Relaxed structures: C2/m AlNbO4(110) on P63/mmc MoTe2(0001)

2 cells of AlNbO4(110) on 7 of MoTe2(0001), with [1-10] along [1-100]; the film is strained by +1.6% and −4.3% in the plane and +1.6% along its normal. The learned potential PET-MAD placed the film on the substrate, for up to three pairs of terminations. DFT then relaxed up to 6 Å on each side of the interface, with the rest of the substrate held and the rest of the film rigid, and the same atoms of each slab alone.

The interface (24 Al, 28 Mo, 24 Nb, 96 O and 56 Te atoms), relaxed in r2SCAN+rVV10:
228
Lattice="0 6.1415 0 -12.4104 -3.0708 0 0 0 61.44" pbc="T T F"
Te -10.642 -2.047 6.711
Te -8.87 1.024 6.711
Te -5.324 1.024 6.711
Te -1.778 1.024 6.711
Te -7.097 4.094 6.711
Te -3.551 4.094 6.711
Te -0.005 4.094 6.711
Mo -8.872 -1.023 8.501
Mo -5.326 -1.023 8.501
Mo -10.644 2.048 8.501
Mo -7.099 2.048 8.501
Mo -3.553 2.048 8.501
Mo -0.007 2.048 8.501
Mo -1.78 5.119 8.501
Te -10.643 -2.047 10.295
Te -8.87 1.023 10.295
Te -5.325 1.024 10.295
Te -1.779 1.024 10.295
Te -7.098 4.094 10.295
Te -3.552 4.094 10.295
Te -0.006 4.094 10.295
Te -8.865 -1.024 13.772
Te -5.319 -1.024 13.772
Te -10.637 2.047 13.772
Te -7.092 2.047 13.772
Te -3.546 2.047 13.772
Te 0 2.047 13.772
Te -1.773 5.118 13.772
Mo -10.637 -2.047 15.568
Mo -8.865 1.024 15.568
Mo -5.319 1.024 15.568
Mo -1.773 1.024 15.568
Mo -7.092 4.094 15.568
Mo -3.546 4.094 15.568
Mo 0 4.094 15.568
Te -8.865 -1.024 17.363
Te -5.319 -1.024 17.363
Te -10.637 2.047 17.363
Te -7.092 2.047 17.363
Te -3.546 2.047 17.363
Te 0 2.047 17.363
Te -1.773 5.118 17.363
Te -10.637 -2.047 20.892
Te -8.865 1.024 20.892
Te -5.319 1.024 20.892
Te -1.773 1.024 20.892
Te -7.092 4.094 20.892
Te -3.546 4.094 20.892
Te 0 4.094 20.892
Mo -8.865 -1.024 22.688
Mo -5.319 -1.024 22.688
Mo -10.637 2.047 22.688
Mo -7.092 2.047 22.688
Mo -3.546 2.047 22.688
Mo 0 2.047 22.688
Mo -1.773 5.118 22.688
Te -10.637 -2.047 24.483
Te -8.865 1.024 24.483
Te -5.319 1.024 24.483
Te -1.773 1.024 24.483
Te -7.092 4.094 24.483
Te -3.546 4.094 24.483
Te 0 4.094 24.483
Te -5.33 -1.073 27.945
Te -7.126 2.006 27.948
Te -8.909 -1.075 27.972
Te -10.683 2.013 27.981
Te -3.547 1.995 27.967
Te -0.022 2.002 28.035
Te -1.784 5.073 27.995
Mo -8.909 0.982 29.745
Mo -5.342 0.978 29.731
Mo -7.108 4.065 29.738
Mo -10.642 -2.115 29.811
Mo -1.817 0.958 29.805
Mo -3.57 4.042 29.759
Mo -0.019 4.075 29.809
Te -5.34 -1.056 31.537
Te -7.122 2.006 31.49
Te -8.848 -1.05 31.563
Te -10.629 1.982 31.603
Te -3.606 1.998 31.553
Te -0.025 2.003 31.556
Te -1.828 5.041 31.612
O -12.216 3.012 34.12
O -5.921 1.5 34.159
O -1.957 1.573 34.483
O -8.136 3.102 34.472
O -10.582 -1.139 34.625
O -4.353 3.515 34.614
Al -0.021 1.617 34.729
Al -6.194 3.157 34.788
Nb -8.801 -1.258 34.943
O -6.535 -1.235 34.89
O -0.343 3.377 34.878
Nb -2.585 3.356 34.989
O -8.225 0.469 35.496
Nb -12.167 1.97 35.646
O -2.012 5.072 35.556
Nb -5.949 0.424 35.66
O -4.163 0.36 35.944
O -10.373 1.922 35.9
Al -2.387 0.611 36.127
Al -8.595 2.146 36.11
O -0.411 0.857 36.373
O -6.613 2.385 36.391
O -8.861 -2.07 36.654
O -2.675 2.536 36.671
O -6.366 0.294 37.678
O -0.15 4.905 37.677
O -2.349 0.442 38.026
O -8.56 1.971 38.018
Al -0.37 0.562 38.244
Al -6.581 2.094 38.251
O -10.983 -2.213 38.47
O -4.783 2.389 38.48
Nb -9.2 -2.218 38.594
Nb -3 2.388 38.612
O -0.713 2.269 38.78
O -6.916 3.802 38.784
O -8.615 -0.569 39.211
O -2.41 4.039 39.214
Nb -6.321 -0.674 39.395
Nb -0.116 3.932 39.395
O -4.534 -0.682 39.531
O -10.739 0.854 39.531
Al -2.729 -0.418 39.727
Al -8.934 1.118 39.727
O -6.973 1.268 39.933
O -0.768 5.875 39.933
O -2.928 1.391 40.264
O -9.133 2.927 40.264
O -6.719 -0.779 41.32
O -0.514 3.828 41.32
O -2.677 -0.658 41.651
O -8.882 0.878 41.651
Al -6.92 1.03 41.86
Al -0.715 5.636 41.86
O -5.116 1.297 42.055
O -11.321 2.833 42.055
Nb -3.33 1.286 42.19
Nb -9.535 2.822 42.19
O -1.029 1.189 42.385
O -7.234 2.725 42.385
O -8.967 -1.672 42.83
O -2.762 2.934 42.83
Nb -0.457 2.838 43.023
Nb -6.662 4.373 43.023
O -11.08 -0.24 43.159
O -4.875 4.366 43.159
Al -9.275 0.023 43.355
Al -3.07 4.63 43.355
O -7.314 0.174 43.561
O -1.109 4.78 43.561
O -3.269 0.297 43.892
O -9.474 1.833 43.892
O -0.855 2.733 44.948
O -7.06 4.269 44.948
O -9.223 -0.216 45.279
O -3.018 4.39 45.279
Al -7.262 -0.064 45.488
Al -1.056 4.542 45.488
O -5.457 0.203 45.683
O -11.662 1.738 45.683
Nb -3.671 0.192 45.818
Nb -9.876 1.728 45.818
O -1.37 0.095 46.013
O -7.575 1.631 46.013
O -3.103 1.84 46.458
O -9.308 3.376 46.458
Nb -0.798 1.744 46.652
Nb -7.003 3.279 46.652
O -11.421 -1.335 46.787
O -5.216 3.272 46.787
Al -9.616 -1.071 46.983
Al -3.411 3.535 46.983
O -7.655 -0.92 47.189
O -1.45 3.686 47.189
O -3.61 -0.797 47.52
O -9.816 0.739 47.52
O -1.196 1.639 48.576
O -7.402 3.175 48.576
O -9.565 -1.31 48.907
O -3.359 3.296 48.907
Al -7.603 -1.158 49.116
Al -1.398 3.448 49.116
O -5.798 -0.891 49.311
O -12.003 0.644 49.311
Nb -4.012 -0.902 49.446
Nb -10.217 0.634 49.446
O -7.916 0.537 49.642
O -1.711 5.143 49.642
O -3.416 0.762 50.053
O -9.621 2.298 50.053
Nb -1.118 0.648 50.218
Nb -7.323 2.183 50.218
O -11.749 -2.429 50.367
O -5.544 2.177 50.367
Al -9.954 -2.135 50.602
Al -3.749 2.471 50.602
O -1.777 2.59 50.818
O -7.983 4.125 50.818
O -10.174 -0.334 51.168
O -3.969 4.272 51.168
O -1.461 0.505 52.157
O -7.666 2.04 52.157
O -9.906 -2.441 52.473
O -3.701 2.165 52.473
Al -1.748 2.428 52.726
Al -7.953 3.963 52.726
O -12.381 -0.437 52.935
O -6.175 4.169 52.935
Nb -10.594 -0.49 53.232
Nb -4.388 4.116 53.232
O -8.32 -0.517 53.338
O -2.114 4.09 53.338
Nb -1.524 -0.316 53.819
Nb -7.729 1.219 53.819
O -3.8 -0.357 53.982
O -10.006 1.178 53.982
Al -4.127 1.399 54.096
Al -10.332 2.935 54.096
O -5.979 1.065 54.276
O -12.184 2.601 54.276
O -2.19 1.419 54.39
O -8.395 2.954 54.39
O -10.56 -1.548 54.73
O -4.355 3.058 54.73

The strained slab of C2/m AlNbO4(110) alone (24 Al, 24 Nb and 96 O atoms), relaxed in r2SCAN+rVV10:
144
Lattice="0 6.1415 0 -12.4104 -3.0708 0 0 0 34.56" pbc="T T F"
O -5.993 1.489 6.975
O -12.199 3.025 6.975
O -1.961 1.571 7.327
O -8.165 3.107 7.328
O -10.566 -1.129 7.439
O -4.361 3.476 7.439
Al -0.011 1.609 7.61
Al -6.216 3.144 7.61
O -6.558 -1.244 7.701
O -0.353 3.363 7.701
Nb -8.81 -1.287 7.867
Nb -2.604 3.319 7.867
O -8.228 0.451 8.387
O -2.023 5.056 8.387
Nb -5.974 0.426 8.472
Nb -12.179 1.962 8.472
O -4.184 0.372 8.767
O -10.389 1.907 8.767
Al -2.407 0.583 8.975
Al -8.612 2.119 8.975
O -0.427 0.844 9.233
O -6.632 2.379 9.233
O -8.896 -2.09 9.541
O -2.691 2.515 9.541
O -6.373 0.27 10.53
O -0.168 4.876 10.53
O -2.37 0.413 10.878
O -8.576 1.949 10.878
Al -0.39 0.53 11.101
Al -6.595 2.065 11.101
O -11.004 -2.239 11.341
O -4.799 2.367 11.341
Nb -9.222 -2.245 11.48
Nb -3.017 2.361 11.48
O -0.731 2.239 11.644
O -6.936 3.774 11.644
O -8.63 -0.595 12.079
O -2.425 4.011 12.079
Nb -6.336 -0.702 12.254
Nb -0.13 3.904 12.254
O -4.549 -0.71 12.39
O -10.754 0.826 12.39
Al -2.744 -0.446 12.586
Al -8.949 1.089 12.586
O -6.987 1.24 12.792
O -0.782 5.846 12.792
O -2.943 1.363 13.123
O -9.148 2.899 13.123
O -6.734 -0.807 14.179
O -0.529 3.799 14.179
O -8.897 0.85 14.51
O -2.692 5.456 14.51
Al -6.935 1.002 14.719
Al -0.73 5.608 14.719
O -5.13 1.269 14.914
O -11.336 2.804 14.914
Nb -3.344 1.258 15.049
Nb -9.55 2.794 15.049
O -1.044 1.161 15.244
O -7.249 2.697 15.244
O -8.982 -1.7 15.689
O -2.777 2.906 15.689
Nb -0.472 2.81 15.883
Nb -6.677 4.345 15.883
O -11.095 -0.269 16.018
O -4.89 4.338 16.018
Al -9.29 -0.005 16.214
Al -3.085 4.601 16.214
O -7.329 0.146 16.42
O -1.123 4.752 16.42
O -3.284 0.269 16.751
O -9.489 1.804 16.751
O -0.87 2.705 17.807
O -7.075 4.241 17.807
O -9.238 -0.245 18.138
O -3.033 4.362 18.138
Al -7.276 -0.092 18.347
Al -1.071 4.514 18.347
O -5.472 0.175 18.542
O -11.677 1.71 18.542
Nb -3.686 0.164 18.677
Nb -9.891 1.7 18.677
O -1.385 0.067 18.872
O -7.59 1.603 18.872
O -3.118 1.812 19.317
O -9.323 3.347 19.317
Nb -0.813 1.716 19.511
Nb -7.018 3.251 19.511
O -11.436 -1.363 19.646
O -5.231 3.243 19.646
Al -9.631 -1.099 19.842
Al -3.426 3.507 19.842
O -7.67 -0.948 20.048
O -1.464 3.658 20.048
O -3.625 -0.825 20.38
O -9.83 0.71 20.38
O -1.211 1.611 21.436
O -7.416 3.147 21.436
O -9.579 -1.339 21.767
O -3.374 3.267 21.767
Al -7.618 -1.186 21.975
Al -1.412 3.42 21.975
O -5.813 -0.919 22.17
O -12.018 0.616 22.17
Nb -4.027 -0.93 22.305
Nb -10.232 0.605 22.305
O -7.931 0.508 22.501
O -1.726 5.115 22.501
O -3.43 0.734 22.912
O -9.636 2.27 22.912
Nb -1.133 0.619 23.077
Nb -7.338 2.155 23.077
O -11.764 -2.457 23.226
O -5.559 2.149 23.226
Al -9.969 -2.163 23.461
Al -3.764 2.443 23.461
O -1.792 2.562 23.677
O -7.997 4.097 23.677
O -10.189 -0.362 24.027
O -3.984 4.244 24.027
O -1.476 0.476 25.016
O -7.681 2.012 25.016
O -3.715 2.137 25.332
O -9.921 3.672 25.332
Al -1.762 2.4 25.585
Al -7.968 3.935 25.585
O -12.395 -0.465 25.794
O -6.19 4.141 25.794
Nb -10.608 -0.518 26.091
Nb -4.403 4.088 26.091
O -8.334 -0.545 26.197
O -2.129 4.061 26.197
Nb -1.539 -0.344 26.678
Nb -7.744 1.191 26.678
O -3.815 -0.385 26.841
O -10.02 1.15 26.841
Al -4.142 1.371 26.956
Al -10.347 2.907 26.956
O -5.994 1.037 27.135
O -12.199 2.572 27.135
O -2.205 1.39 27.249
O -8.41 2.926 27.249
O -10.575 -1.576 27.589
O -4.369 3.03 27.589
